Relaxed structures from a DFT study of these cases:
- a Ge dangling bond (backed by three Ge) with added H near the interface of GeO2 on Ge(001) (model 2)
- a Ge dangling bond (backed by three Ge) near the interface of GeO2 on Ge(001) (model 2)

They can include metastable forms and reference structures, such as a clean host or a free molecule. Learned potentials proposed many of the starting structures, and made any amorphous part.

A periodic cell (Ge124H5O64, net moment 1 μB), relaxed in r2SCAN:
193
Lattice="11.3532 0 0 0 11.3532 0 -0.3471 0.6245 28.2975" pbc="T T T"
O 11.117 2.526 0.059
Ge 4.574 4.323 0.083
O 6.188 8.174 0.093
Ge 7.641 1.677 0.163
O 0.664 8.39 0.163
O 3.964 9.783 0.324
O 9.871 10.175 0.859
O 9.544 4.511 1.016
Ge 5.202 8.964 1.323
Ge 2.908 5.7 1.406
Ge 5.862 2.832 1.532
Ge 11.073 9.021 1.529
Ge 8.399 5.726 1.634
Ge 8.712 11.347 1.603
Ge 2.243 0.761 1.74
Ge 0.376 2.452 1.734
Ge 1.373 4.423 2.834
Ge 4.124 7.279 2.829
Ge 9.813 7.32 2.843
Ge 6.919 10.149 2.791
Ge 4.193 1.644 2.937
Ge 1.292 10.229 2.992
Ge 9.918 1.508 3.1
Ge 6.97 4.388 3.061
Ge 11.262 5.871 4.24
Ge 5.589 0.182 4.316
Ge 5.549 5.913 4.347
Ge 2.718 8.69 4.282
Ge 8.329 8.689 4.262
Ge 8.46 2.999 4.403
Ge 2.809 3.114 4.351
Ge 11.257 0.131 4.551
Ge 9.893 4.453 5.749
Ge 1.296 7.291 5.736
Ge 4.181 10.083 5.71
Ge 1.381 1.649 5.767
Ge 6.986 1.597 5.777
Ge 4.157 4.503 5.809
Ge 7.004 7.285 5.767
Ge 9.755 10.055 5.805
Ge 2.813 0.213 7.105
Ge 8.375 0.161 7.198
Ge -0.058 3.036 7.194
Ge 5.595 3.061 7.185
Ge 2.704 5.882 7.194
Ge 8.451 5.865 7.158
Ge 5.575 8.69 7.184
Ge 11.235 8.692 7.209
Ge 4.174 1.62 8.586
Ge 9.813 1.609 8.574
Ge 1.319 4.447 8.645
Ge 7.024 4.465 8.6
Ge 4.17 7.249 8.603
Ge 9.844 7.255 8.633
Ge 6.975 10.113 8.631
Ge 1.454 10.267 8.698
H 2.338 11.243 9.744
Ge 2.735 3.005 10.046
Ge 8.415 3.025 10
Ge 5.579 5.834 10.041
Ge 2.757 8.645 10.007
Ge 8.381 8.651 10.023
Ge 5.561 11.554 10.019
Ge -0.118 5.83 10.065
Ge 11.18 11.571 10.062
Ge 6.976 1.642 11.426
Ge 1.333 7.264 11.429
Ge 4.14 10.11 11.398
Ge 9.803 10.058 11.431
Ge 1.295 1.611 11.491
Ge 4.162 4.415 11.49
Ge 9.808 4.402 11.474
Ge 6.963 7.267 11.49
Ge -0.086 8.658 12.841
Ge 2.774 11.522 12.85
Ge 8.36 11.508 12.764
Ge -0.11 3.038 12.925
Ge 5.592 3.025 12.947
Ge 8.384 5.817 12.886
Ge 2.757 5.892 12.873
Ge 5.513 8.723 12.853
Ge 9.761 1.513 14.193
Ge 1.377 10.056 14.228
Ge 6.931 10.166 14.217
Ge 4.206 1.526 14.343
Ge 1.326 4.524 14.299
Ge 9.895 7.187 14.255
Ge 6.981 4.469 14.425
Ge 4.121 7.334 14.352
Ge 8.27 8.557 15.42
Ge -0.062 11.493 15.511
Ge 8.383 2.9 15.648
Ge 2.787 3.074 15.572
Ge -0.111 5.854 15.836
Ge 5.837 6.284 15.785
Ge 2.677 8.689 15.821
Ge 5.616 11.45 15.853
O 7.104 7.453 16.163
H 3.637 3.915 16.533
Ge 1.189 1.759 16.791
O 8.857 9.326 16.887
Ge 10.098 3.983 16.966
Ge 7.046 1.601 17.198
Ge 1.06 7.472 17.316
Ge 4.039 10.114 17.282
Ge 10.39 10.088 17.27
O 0.043 2.909 17.54
O 5.224 6.194 17.462
O 0.047 8.793 17.94
O 5.917 2.731 18.047
Ge 2.591 0.548 18.371
O 9.205 4.236 18.477
O 4.555 8.918 18.525
O 9.988 11.251 18.525
O 1.686 6.622 18.754
Ge 5.288 7.347 18.796
Ge 8.352 0.453 18.922
O 7.319 10.366 18.967
O 3.334 2.014 19.099
Ge 4.989 2.385 19.492
O 1.606 11.004 19.521
O 6.797 7.718 19.623
O 4.398 6.393 19.984
Ge 9.872 4.217 20.085
O 5.609 0.887 20.158
H 8.493 1.156 20.268
O 10.787 5.705 20.267
Ge 1.181 5.893 20.271
Ge 7.283 9.257 20.297
O 10.87 2.821 20.451
O 1.893 4.288 20.537
O 5.164 3.625 20.689
O 8.858 9.065 21.004
O 8.47 3.975 21.082
Ge 5.037 5.288 21.177
Ge 1.101 11.265 21.168
Ge 0.971 3.047 21.399
O 10.746 11.063 21.387
O 1.719 1.495 21.613
O 6.342 9.982 21.61
O 1.581 6.889 21.651
O 6.547 5.844 21.847
Ge 5.711 11.598 21.776
O 1.816 9.954 22.049
Ge 9.741 9.934 22.249
Ge 7.891 4.905 22.43
O 4.005 8.294 22.351
O 3.887 5.381 22.486
O 4.196 11.325 22.589
O 6.509 1.482 22.691
Ge 2.997 6.866 22.674
Ge 3.344 9.84 22.848
O 9.239 5.896 22.913
O 0.518 3.629 22.983
O 10.41 8.599 23.145
O 8.768 10.954 23.293
O 7.426 3.917 23.781
Ge 9.366 7.369 23.829
O 7.716 7.967 23.983
Ge 6.715 2.382 24.166
O 0.6 11.082 24.209
O 2.63 6.966 24.384
H 1.304 10.43 24.369
Ge 0.913 3.285 24.645
O 3.003 9.757 24.584
O 2.557 2.693 24.748
Ge 8.457 11.23 24.99
O 5.329 2.795 25.131
O 7.854 1.512 25.162
O 10.245 7.092 25.295
O -0.139 2.134 25.441
O 0.714 4.823 25.413
O 5.12 8.12 25.352
Ge 3.37 8.215 25.373
Ge 6.827 8.498 25.398
O 7.136 10.219 25.563
Ge 0.103 11.773 25.728
Ge 3.806 2.734 25.959
O 9.843 11.133 26.062
Ge 10.778 5.7 26.177
O 9.371 4.708 26.515
O 7.54 7.566 26.695
O 2.545 8.158 26.894
O 3.839 1.292 26.963
O 3.501 4.13 26.979
O 1.262 11.345 26.972
H 6.622 1.814 27.192
O 5.35 6.091 27.631
O 0.155 6.369 27.608
Ge 2.665 11.784 27.969
Ge 9.168 3.875 28.05
Ge 6.608 7.226 28.14
Ge 1.319 7.61 28.059

A periodic cell (Ge124H5O64, charge -1), relaxed in r2SCAN:
193
Lattice="11.3532 0 0 0 11.3532 0 -0.3471 0.6245 28.2975" pbc="T T T"
O 11.1 2.547 0.043
O 6.124 8.183 0.039
Ge 4.555 4.342 0.079
O 0.614 8.41 0.13
Ge 7.618 1.687 0.166
O 3.89 9.759 0.211
O 9.833 10.182 0.864
O 9.521 4.534 0.993
Ge 5.141 9.007 1.259
Ge 2.898 5.737 1.4
Ge 5.839 2.844 1.53
Ge 11.046 9.033 1.521
Ge 8.384 5.741 1.644
Ge 8.676 11.355 1.615
Ge 2.233 0.781 1.74
Ge 0.362 2.474 1.721
Ge 1.361 4.455 2.81
Ge 4.135 7.306 2.822
Ge 9.795 7.332 2.847
Ge 6.851 10.146 2.762
Ge 4.18 1.665 2.951
Ge 1.278 10.239 2.982
Ge 9.906 1.522 3.089
Ge 6.953 4.395 3.063
Ge 11.249 5.876 4.232
Ge 8.278 8.714 4.213
Ge 5.561 0.178 4.328
Ge 2.793 3.162 4.329
Ge 5.528 5.917 4.345
Ge 2.713 8.703 4.272
Ge 8.444 3.001 4.4
Ge 11.248 0.148 4.544
Ge 1.373 1.693 5.734
Ge 9.875 4.464 5.745
Ge 1.296 7.292 5.714
Ge 4.137 10.099 5.743
Ge 9.696 10.073 5.745
Ge 6.977 1.592 5.778
Ge 4.146 4.52 5.821
Ge 6.99 7.3 5.751
Ge 2.742 0.252 7.109
Ge 8.426 5.865 7.147
Ge 11.139 8.67 7.093
Ge 8.389 0.176 7.205
Ge -0.066 3.047 7.185
Ge 5.572 3.042 7.182
Ge 2.706 5.91 7.219
Ge 5.572 8.706 7.19
Ge 1.052 10.343 8.315
Ge 4.155 1.603 8.605
Ge 9.826 1.626 8.588
Ge 1.325 4.448 8.642
Ge 7.028 4.436 8.598
Ge 4.235 7.225 8.638
Ge 9.836 7.251 8.613
Ge 6.987 10.12 8.632
H 2.047 9.358 9.258
Ge 11.217 0.233 10.015
Ge 8.43 3.038 9.997
Ge 5.621 5.807 10.049
Ge 8.4 8.656 10.017
Ge 5.583 11.558 10.032
Ge 2.76 3.024 10.051
Ge -0.093 5.847 10.059
Ge 3.011 8.479 10.262
Ge 7.006 1.643 11.435
Ge 9.85 10.064 11.405
Ge 1.347 1.593 11.476
Ge 4.187 4.414 11.507
Ge 9.841 4.402 11.471
Ge 1.367 7.209 11.496
Ge 6.998 7.262 11.491
Ge 4.253 10.129 11.506
Ge -0.057 8.655 12.844
Ge 8.396 11.495 12.758
Ge -0.078 3.015 12.914
Ge 2.777 5.845 12.921
Ge 8.419 5.806 12.882
Ge 5.605 8.715 12.917
Ge 2.802 11.517 12.886
Ge 5.616 3.014 12.953
Ge 9.786 1.503 14.189
Ge 1.395 10.046 14.248
Ge 1.351 4.483 14.336
Ge 9.921 7.175 14.254
Ge 7.018 10.171 14.283
Ge 4.235 1.526 14.367
Ge 7.007 4.465 14.419
Ge 4.15 7.323 14.357
Ge 8.33 8.533 15.474
Ge -0.071 11.464 15.526
Ge 8.406 2.896 15.639
Ge 2.797 3.035 15.613
Ge -0.09 5.847 15.841
Ge 5.857 6.27 15.79
Ge 2.716 8.68 15.823
Ge 5.642 11.448 15.872
O 7.109 7.455 16.167
H 3.625 3.877 16.593
Ge 1.18 1.728 16.812
Ge 10.108 3.983 16.969
O 8.961 9.139 17.002
Ge 7.063 1.614 17.2
Ge 1.105 7.464 17.319
Ge 10.428 10.048 17.307
Ge 4.065 10.105 17.299
O 5.251 6.171 17.473
O 0.045 2.9 17.55
O 0.176 8.83 17.981
O 5.944 2.749 18.063
Ge 2.599 0.531 18.387
O 9.208 4.227 18.482
O 4.573 8.902 18.543
O 10.003 11.227 18.542
O 1.721 6.585 18.747
Ge 5.307 7.331 18.798
Ge 8.366 0.449 18.916
O 7.325 10.362 18.944
O 3.345 2.008 19.102
Ge 4.999 2.386 19.49
O 6.818 7.706 19.623
O 1.644 10.995 19.57
O 4.414 6.383 19.991
O 5.624 0.883 20.144
Ge 9.885 4.207 20.084
H 8.501 1.129 20.276
O 10.807 5.692 20.265
Ge 1.202 5.879 20.265
Ge 7.294 9.255 20.276
O 10.885 2.811 20.445
O 1.913 4.276 20.544
O 5.165 3.612 20.705
O 8.869 9.077 20.988
O 8.494 3.967 21.097
Ge 5.048 5.279 21.183
Ge 1.106 11.266 21.199
Ge 0.976 3.047 21.406
O 10.748 11.073 21.403
O 1.595 6.886 21.638
O 6.352 9.978 21.591
O 1.718 1.497 21.652
O 6.562 5.837 21.841
Ge 5.717 11.592 21.759
O 1.803 9.95 22.089
Ge 9.733 9.941 22.248
O 4.011 8.3 22.341
Ge 7.903 4.902 22.436
O 3.902 5.386 22.496
O 4.196 11.322 22.562
O 6.506 1.48 22.677
Ge 3.006 6.87 22.666
O 9.243 5.898 22.928
Ge 3.349 9.84 22.853
O 0.504 3.66 22.971
O 10.396 8.605 23.148
O 8.746 10.955 23.284
O 7.421 3.914 23.779
Ge 9.357 7.376 23.842
O 7.704 7.963 23.989
Ge 6.689 2.385 24.153
O 0.58 11.088 24.21
O 2.615 6.982 24.367
H 1.29 10.446 24.381
Ge 0.876 3.306 24.638
O 3.024 9.771 24.59
O 2.514 2.703 24.749
Ge 8.421 11.23 24.98
O 5.282 2.805 25.079
O 7.814 1.51 25.157
O 10.236 7.111 25.308
O 5.109 8.088 25.332
O -0.2 2.15 25.392
O 0.688 4.84 25.412
Ge 3.36 8.218 25.372
Ge 6.809 8.49 25.406
O 7.099 10.218 25.544
Ge 0.06 11.797 25.713
Ge 3.778 2.759 25.947
O 9.808 11.14 26.047
Ge 10.758 5.714 26.193
O 9.35 4.718 26.506
O 7.532 7.58 26.708
O 3.808 1.318 26.946
O 2.504 8.157 26.868
O 3.494 4.163 26.954
O 1.205 11.403 26.97
H 6.603 1.842 27.185
O 5.361 6.084 27.629
O 0.142 6.374 27.62
Ge 9.142 3.884 28.044
Ge 2.627 11.812 27.953
Ge 1.293 7.637 28.064
Ge 6.587 7.249 28.155

A periodic cell (Ge124H5O64, charge +1), relaxed in r2SCAN:
193
Lattice="11.3532 0 0 0 11.3532 0 -0.3471 0.6245 28.2975" pbc="T T T"
Ge 7.627 1.661 0.139
O 11.105 2.499 0.05
Ge 4.561 4.307 0.071
O 6.207 8.166 0.106
O 0.658 8.382 0.159
O 3.958 9.769 0.323
O 9.844 10.155 0.856
O 9.527 4.47 1.022
Ge 5.192 8.945 1.314
Ge 2.89 5.675 1.38
Ge 5.859 2.822 1.52
Ge 11.053 9.003 1.514
Ge 8.387 5.704 1.611
Ge 8.684 11.33 1.583
Ge 2.236 0.743 1.72
Ge 0.364 2.427 1.722
Ge 1.357 4.401 2.816
Ge 4.113 7.243 2.798
Ge 9.795 7.299 2.825
Ge 6.894 10.138 2.787
Ge 4.183 1.634 2.917
Ge 1.278 10.213 2.969
Ge 9.893 1.492 3.077
Ge 6.962 4.377 3.054
Ge 11.243 5.84 4.215
Ge 2.69 8.641 4.235
Ge 8.307 8.673 4.24
Ge 5.561 0.176 4.312
Ge 2.811 3.105 4.335
Ge 5.54 5.903 4.336
Ge 8.448 2.985 4.394
Ge 11.231 0.11 4.523
Ge 1.335 1.669 5.735
Ge 9.881 4.438 5.745
Ge 1.273 7.251 5.705
Ge 4.171 10.011 5.661
Ge 6.988 1.569 5.771
Ge 4.134 4.513 5.8
Ge 6.993 7.278 5.763
Ge 9.724 10.04 5.778
Ge 2.521 11.29 6.937
Ge 5.629 3.096 7.139
Ge 8.39 0.159 7.205
Ge -0.069 3.039 7.209
Ge 2.699 5.896 7.2
Ge 8.438 5.853 7.152
Ge 11.161 8.611 7.153
Ge 5.57 8.686 7.192
H 3.518 0.742 7.993
Ge 9.838 1.595 8.594
Ge 1.317 4.462 8.645
Ge 7.029 4.473 8.614
Ge 9.811 7.225 8.642
Ge 4.153 7.277 8.616
Ge 1.218 10.045 8.583
Ge 6.981 10.12 8.629
Ge 4.399 1.861 8.843
Ge 8.44 3.036 10.009
Ge 5.581 5.861 10.049
Ge 2.727 8.716 9.981
Ge 8.392 8.668 10.031
Ge -0.097 11.543 10.033
Ge 2.722 3.09 10.13
Ge -0.105 5.85 10.078
Ge 5.651 11.559 10.109
Ge 1.352 7.301 11.433
Ge 9.838 10.079 11.426
Ge 4.122 10.15 11.402
Ge 1.326 1.595 11.506
Ge 7.043 1.678 11.493
Ge 9.823 4.42 11.485
Ge 4.191 4.471 11.546
Ge 6.974 7.282 11.497
Ge 5.493 8.731 12.837
Ge 8.407 11.509 12.795
Ge -0.103 3.029 12.922
Ge 8.397 5.834 12.904
Ge 2.765 5.935 12.901
Ge -0.074 8.675 12.852
Ge 2.799 11.545 12.894
Ge 5.615 3.048 12.984
Ge 9.792 1.515 14.229
Ge 1.392 10.067 14.246
Ge 6.92 10.171 14.194
Ge 1.34 4.526 14.292
Ge 9.912 7.205 14.269
Ge 4.234 1.547 14.38
Ge 4.131 7.363 14.382
Ge 7.005 4.488 14.455
Ge 8.271 8.58 15.408
Ge -0.015 11.52 15.54
Ge 2.811 3.105 15.589
Ge 8.401 2.902 15.668
Ge -0.097 5.852 15.833
Ge 5.861 6.309 15.805
Ge 2.684 8.711 15.852
Ge 5.645 11.452 15.868
O 7.138 7.465 16.186
H 3.66 3.972 16.527
Ge 1.226 1.788 16.82
O 8.829 9.461 16.82
Ge 10.114 3.991 16.98
Ge 7.068 1.6 17.225
Ge 1.056 7.475 17.323
Ge 4.057 10.131 17.307
Ge 10.394 10.116 17.272
O 5.231 6.214 17.468
O 0.067 2.93 17.558
O -0.017 8.76 17.919
O 5.917 2.725 18.046
Ge 2.614 0.566 18.398
O 9.207 4.246 18.476
O 4.566 8.929 18.541
O 10.005 11.268 18.537
O 1.678 6.634 18.76
Ge 5.295 7.355 18.816
Ge 8.367 0.452 18.955
O 7.346 10.36 18.989
O 3.351 2.024 19.137
Ge 5.011 2.393 19.51
O 1.605 11.008 19.516
O 6.806 7.717 19.637
O 4.399 6.394 19.99
Ge 9.858 4.235 20.094
O 5.638 0.892 20.165
H 8.507 1.161 20.297
O 10.775 5.722 20.265
Ge 1.169 5.901 20.277
Ge 7.294 9.251 20.321
O 10.847 2.834 20.463
O 1.877 4.293 20.532
O 5.194 3.637 20.698
O 8.863 9.048 21.033
O 8.442 4.002 21.07
Ge 5.038 5.296 21.191
Ge 1.096 11.266 21.166
Ge 0.958 3.053 21.399
O 10.741 11.059 21.382
O 1.706 1.5 21.606
O 6.343 9.979 21.623
O 1.57 6.896 21.655
Ge 5.715 11.596 21.783
O 6.533 5.861 21.885
O 1.811 9.954 22.045
Ge 9.749 9.934 22.264
Ge 7.884 4.915 22.439
O 3.999 8.291 22.355
O 3.868 5.376 22.484
O 4.188 11.327 22.573
O 6.508 1.476 22.705
Ge 2.986 6.865 22.676
Ge 3.34 9.84 22.843
O 9.242 5.897 22.915
O 0.516 3.635 22.986
O 10.422 8.604 23.166
O 8.774 10.959 23.3
O 7.439 3.914 23.787
Ge 9.369 7.371 23.829
O 7.718 7.971 23.976
Ge 6.721 2.383 24.173
O 0.589 11.081 24.2
O 2.623 6.963 24.388
H 1.284 10.418 24.354
Ge 0.913 3.279 24.644
O 3 9.758 24.581
O 2.556 2.679 24.741
Ge 8.456 11.229 24.996
O 5.336 2.801 25.143
O 7.852 1.511 25.177
O 10.239 7.086 25.3
O -0.137 2.129 25.444
O 0.717 4.811 25.426
O 5.116 8.121 25.367
Ge 3.366 8.216 25.367
Ge 6.824 8.497 25.388
O 7.135 10.215 25.569
Ge 0.098 11.767 25.721
Ge 3.805 2.721 25.949
O 9.841 11.13 26.07
Ge 10.772 5.69 26.171
O 9.362 4.699 26.511
O 7.534 7.553 26.682
O 2.54 8.157 26.892
O 3.842 1.278 26.956
O 3.485 4.106 26.981
O 1.257 11.329 26.966
H 6.59 1.793 27.18
O 5.327 6.088 27.625
O 0.136 6.359 27.611
Ge 2.665 11.767 27.949
Ge 9.16 3.853 28.034
Ge 1.306 7.601 28.04
Ge 6.6 7.21 28.12

A periodic cell (Ge124H5O64, charge -1), relaxed in r2SCAN:
193
Lattice="11.3532 0 0 0 11.3532 0 -0.3471 0.6245 28.2975" pbc="T T T"
O 11.109 2.525 0.054
Ge 4.566 4.326 0.094
O 6.185 8.178 0.084
Ge 7.628 1.675 0.181
O 0.647 8.385 0.152
O 3.97 9.783 0.295
O 9.858 10.167 0.856
O 9.54 4.521 1.003
Ge 5.195 8.966 1.318
Ge 2.901 5.699 1.42
Ge 5.853 2.836 1.547
Ge 11.065 9.018 1.529
Ge 8.39 5.719 1.649
Ge 8.706 11.339 1.615
Ge 2.249 0.765 1.747
Ge 0.372 2.443 1.731
Ge 1.365 4.41 2.836
Ge 4.129 7.279 2.83
Ge 9.806 7.316 2.845
Ge 6.904 10.148 2.795
Ge 4.191 1.647 2.961
Ge 1.292 10.227 2.986
Ge 9.914 1.507 3.103
Ge 6.966 4.383 3.081
Ge 11.25 5.85 4.233
Ge 5.599 0.188 4.339
Ge 2.716 8.687 4.277
Ge 8.312 8.681 4.26
Ge 8.442 2.975 4.423
Ge 2.813 3.133 4.369
Ge 5.528 5.899 4.361
Ge 11.258 0.131 4.547
Ge 1.286 7.269 5.709
Ge 4.174 10.082 5.711
Ge 1.389 1.646 5.768
Ge 6.948 1.625 5.828
Ge 9.879 4.44 5.755
Ge 6.994 7.271 5.77
Ge 9.742 10.05 5.783
Ge 4.193 4.469 5.855
Ge 2.729 11.484 7.107
Ge 8.392 0.176 7.183
Ge -0.05 3.038 7.198
Ge 8.407 5.82 7.17
Ge 2.721 5.897 7.173
Ge 11.179 8.626 7.165
Ge 5.577 8.696 7.186
Ge 5.409 2.885 7.316
Ge 6.947 4.392 8.544
Ge 1.268 10.091 8.517
Ge 9.842 1.598 8.587
Ge 1.317 4.494 8.628
Ge 9.805 7.218 8.623
Ge 4.155 7.28 8.611
Ge 7.017 10.108 8.617
Ge 3.831 1.28 8.944
H 2.893 0.363 9.931
Ge 8.422 3.048 9.971
Ge 5.597 5.844 10.014
Ge 2.723 8.729 9.961
Ge 8.405 8.656 10.02
Ge -0.08 11.536 10.006
Ge 2.7 3.111 10.095
Ge -0.112 5.856 10.059
Ge 5.657 11.513 10.07
Ge 7.025 1.663 11.433
Ge 1.357 7.301 11.408
Ge 4.155 10.113 11.399
Ge 9.843 10.086 11.402
Ge 1.314 1.619 11.482
Ge 9.82 4.406 11.458
Ge 4.181 4.468 11.5
Ge 6.973 7.268 11.478
Ge -0.074 8.673 12.831
Ge 5.488 8.684 12.849
Ge 2.8 11.54 12.846
Ge 8.385 11.506 12.761
Ge -0.128 3.011 12.911
Ge 5.604 3.038 12.937
Ge 8.401 5.823 12.873
Ge 2.76 5.92 12.876
Ge 9.761 1.506 14.209
Ge 9.903 7.202 14.247
Ge 1.395 10.071 14.218
Ge 6.92 10.157 14.176
Ge 4.219 1.542 14.344
Ge 1.32 4.518 14.264
Ge 6.997 4.478 14.415
Ge 4.121 7.322 14.386
Ge 8.264 8.571 15.401
Ge -0.038 11.504 15.512
Ge 8.387 2.905 15.65
Ge 2.794 3.096 15.558
Ge -0.101 5.853 15.816
Ge 5.857 6.282 15.796
Ge 2.681 8.706 15.826
Ge 5.629 11.448 15.836
O 7.109 7.472 16.175
H 3.63 3.948 16.523
Ge 1.206 1.777 16.784
O 8.839 9.397 16.845
Ge 10.107 3.989 16.958
Ge 7.053 1.595 17.188
Ge 1.059 7.474 17.302
Ge 4.056 10.12 17.281
Ge 10.395 10.097 17.258
O 0.051 2.916 17.543
O 5.268 6.176 17.486
O 0.007 8.765 17.927
O 5.922 2.718 18.052
Ge 2.602 0.558 18.363
O 9.216 4.249 18.473
O 4.572 8.917 18.524
O 9.995 11.24 18.535
O 1.687 6.631 18.75
Ge 5.306 7.348 18.8
Ge 8.358 0.451 18.914
O 7.322 10.365 18.979
O 3.337 2.015 19.122
Ge 4.996 2.382 19.496
O 1.599 11.018 19.51
O 6.807 7.718 19.645
O 4.407 6.401 19.991
Ge 9.88 4.223 20.08
O 5.609 0.883 20.17
H 8.494 1.157 20.26
O 10.795 5.709 20.276
Ge 1.188 5.9 20.264
Ge 7.292 9.26 20.31
O 10.874 2.825 20.451
O 1.9 4.293 20.529
O 5.179 3.627 20.688
O 8.865 9.066 21.021
O 8.477 3.984 21.079
Ge 5.044 5.288 21.177
Ge 1.105 11.271 21.159
Ge 0.979 3.053 21.393
O 10.752 11.066 21.396
O 1.72 1.499 21.618
O 1.589 6.892 21.648
O 6.35 9.984 21.623
Ge 5.716 11.599 21.787
O 6.549 5.841 21.861
O 1.828 9.961 22.037
Ge 9.748 9.939 22.262
Ge 7.901 4.906 22.432
O 4.008 8.297 22.351
O 3.89 5.379 22.485
O 4.207 11.324 22.611
O 6.513 1.488 22.696
Ge 3.003 6.866 22.672
O 9.243 5.905 22.915
Ge 3.346 9.84 22.854
O 0.531 3.643 22.975
O 10.413 8.604 23.162
O 8.772 10.959 23.304
O 7.451 3.911 23.782
Ge 9.366 7.373 23.841
O 7.716 7.97 23.993
Ge 6.718 2.387 24.172
O 0.592 11.068 24.212
O 2.634 6.96 24.382
H 1.297 10.417 24.375
Ge 0.914 3.29 24.64
O 2.989 9.748 24.585
O 2.558 2.701 24.747
Ge 8.457 11.231 25.002
O 5.324 2.819 25.116
O 7.845 1.51 25.172
O 10.24 7.089 25.307
O 5.116 8.129 25.339
O -0.143 2.131 25.416
O 0.705 4.826 25.407
Ge 3.365 8.21 25.38
Ge 6.825 8.495 25.413
O 7.138 10.216 25.573
Ge 0.105 11.775 25.727
Ge 3.807 2.744 25.961
O 9.845 11.14 26.069
Ge 10.77 5.693 26.188
O 9.365 4.696 26.513
O 7.531 7.555 26.702
O 3.843 1.294 26.949
O 2.533 8.149 26.893
O 3.499 4.136 26.979
O 1.267 11.36 26.968
H 6.614 1.822 27.202
O 5.336 6.098 27.634
O 0.155 6.357 27.613
Ge 2.672 11.795 27.973
Ge 9.157 3.869 28.056
Ge 1.312 7.606 28.073
Ge 6.6 7.223 28.156
